Relaxed surfaces of EuB2O4 (Pbcn)

Miller indices refer to the conventional cell with roughly a = 12.0 Å, b = 4.3 Å, c = 6.6 Å. A slab's termination, or an adsorbate's site, needn't be the most stable one. Unless it was free, the lattice is the bulk crystal's, which may come from another functional.

A (001) slab (16 B, 8 Eu and 32 O atoms, net moment 56 μB), relaxed in r2SCAN:
56
Lattice="4.3397 0 0 0 12.0439 0 0 0 27.2862" pbc="T T F"
O 1.082 7.087 8.006
B 1.483 8.346 7.993
O 2.878 8.565 8.02
O 0.708 9.501 8.02
B 3.653 9.72 7.993
O 3.252 10.979 8.006
Eu 3.337 6.101 8.777
Eu 1.167 11.965 8.777
O 0.61 2.535 9.077
O 2.78 3.487 9.077
B 3.574 2.377 9.357
B 1.404 3.645 9.357
O 3.155 1.205 9.811
O 0.985 4.817 9.811
O 3.339 7.126 10.976
O 1.17 10.939 10.976
B 2.928 8.368 11.223
B 0.758 9.698 11.223
O 1.546 8.567 11.378
O 3.716 9.499 11.378
Eu 3.206 0.041 12.003
Eu 1.036 5.981 12.003
O 3.688 2.541 12.798
O 1.518 3.481 12.798
B 0.736 2.338 12.891
B 2.906 3.684 12.891
O 1.151 1.083 13.025
O 3.321 4.939 13.025
O 1.018 7.105 14.261
O 3.188 10.961 14.261
B 1.434 8.36 14.395
B 3.604 9.706 14.395
O 2.822 8.563 14.488
O 0.652 9.503 14.488
Eu 3.304 6.063 15.283
Eu 1.134 12.003 15.283
O 0.624 2.545 15.908
O 2.794 3.477 15.908
B 3.582 2.346 16.064
B 1.412 3.676 16.064
O 3.17 1.104 16.31
O 1 4.918 16.31
O 3.354 7.227 17.475
O 1.184 10.839 17.475
B 2.935 8.399 17.93
B 0.765 9.667 17.93
O 1.56 8.557 18.209
O 3.73 9.509 18.209
Eu 3.172 0.079 18.509
Eu 1.002 5.943 18.509
O 1.088 1.065 19.281
B 0.686 2.324 19.293
O 3.631 2.543 19.266
O 1.462 3.479 19.266
B 2.856 3.698 19.293
O 3.258 4.957 19.281

A (102) slab (32 B, 16 Eu and 64 O atoms, net moment 112 μB), relaxed in r2SCAN:
112
Lattice="4.3397 0 0 0 24.958 0 0 0 29.4519" pbc="T T F"
O 2.773 3.644 7.781
O 0.611 2.735 7.951
O 3.273 24.097 7.991
B 1.451 3.852 8.182
B 3.597 2.728 8.346
B 3.676 22.885 8.31
O 0.731 22.681 8.405
Eu 1.195 0.321 8.474
O 2.9 21.773 8.638
B 1.505 21.563 8.678
O 1.048 4.949 8.779
O 1.103 20.352 9.034
O 3.215 1.751 9.203
Eu 1.004 6.822 10.025
Eu 3.353 19.628 10.017
O 1.172 24.889 10.901
O 2.763 17.19 10.97
O 3.209 12.483 11.146
O 3.278 6.288 11.238
O 0.593 16.267 11.209
B 1.389 17.411 11.215
O 0.971 18.656 11.385
B 3.606 11.271 11.482
B 3.557 16.186 11.518
B 0.758 23.756 11.454
Eu 3.207 1.319 11.557
B 2.87 5.063 11.585
O 0.659 11.067 11.598
Eu 1.133 13.654 11.593
O 1.487 4.902 11.736
B 1.441 9.93 11.731
O 3.716 23.603 11.662
O 3.657 3.948 11.818
O 2.826 10.164 11.816
B 2.928 22.469 11.792
O 1.033 8.669 11.857
O 3.339 21.204 11.868
O 1.546 22.696 11.892
B 0.706 3.777 11.951
O 1.127 2.565 12.301
O 3.136 15.166 12.251
Eu 3.325 7.962 13.13
Eu 1.035 20.383 13.153
O 1.152 13.291 13.988
O 3.193 0.832 14.066
O 1.015 7.152 14.433
O 3.321 19.655 14.417
O 2.819 5.67 14.495
B 0.736 12.142 14.522
B 3.606 24.609 14.509
B 1.431 5.898 14.565
O 1.516 18.192 14.578
B 2.905 18.406 14.605
O 3.692 11.991 14.701
Eu 3.193 14.651 14.677
O 0.654 24.438 14.663
Eu 1.147 2.103 14.775
O 0.648 4.763 14.751
O 3.686 17.275 14.789
B 1.435 23.306 14.847
B 3.603 4.613 14.93
B 2.909 10.856 14.886
B 0.734 17.104 14.943
O 2.823 23.521 14.874
O 3.325 9.603 15.019
O 1.521 11.084 14.957
O 1.019 22.058 15.035
O 1.147 15.923 15.386
O 3.188 3.464 15.464
Eu 1.015 8.793 16.322
Eu 3.304 21.33 16.299
O 1.204 1.589 17.201
O 3.212 14.19 17.151
B 3.634 12.978 17.501
O 1.513 6.591 17.636
O 3.306 8.086 17.594
O 0.682 12.806 17.634
O 2.794 19.016 17.56
O 1 20.509 17.583
B 2.898 6.825 17.721
O 2.853 11.852 17.715
B 1.412 19.243 17.66
O 0.624 18.11 17.79
B 0.782 0.569 17.934
Eu 3.207 3.101 17.859
O 3.681 5.687 17.854
B 1.469 11.692 17.866
Eu 1.133 15.436 17.895
B 0.734 5.484 17.97
B 3.581 17.957 17.998
O 3.369 23.057 18.067
O 3.746 0.487 18.243
O 1.061 10.467 18.214
B 2.95 24.301 18.237
O 1.13 4.271 18.306
O 1.577 24.523 18.482
O 3.167 16.824 18.551
Eu 3.336 9.933 19.427
Eu 0.987 22.085 19.435
O 1.124 15.004 20.249
O 3.236 21.36 20.418
O 3.292 11.806 20.673
O 1.439 19.94 20.814
B 2.834 20.15 20.774
Eu 3.145 16.434 20.978
O 3.609 19.032 21.047
B 0.743 14.027 21.106
B 0.664 18.827 21.142
B 2.888 12.903 21.27
O 3.729 14.019 21.501
O 1.067 17.615 21.461
O 1.567 13.111 21.671
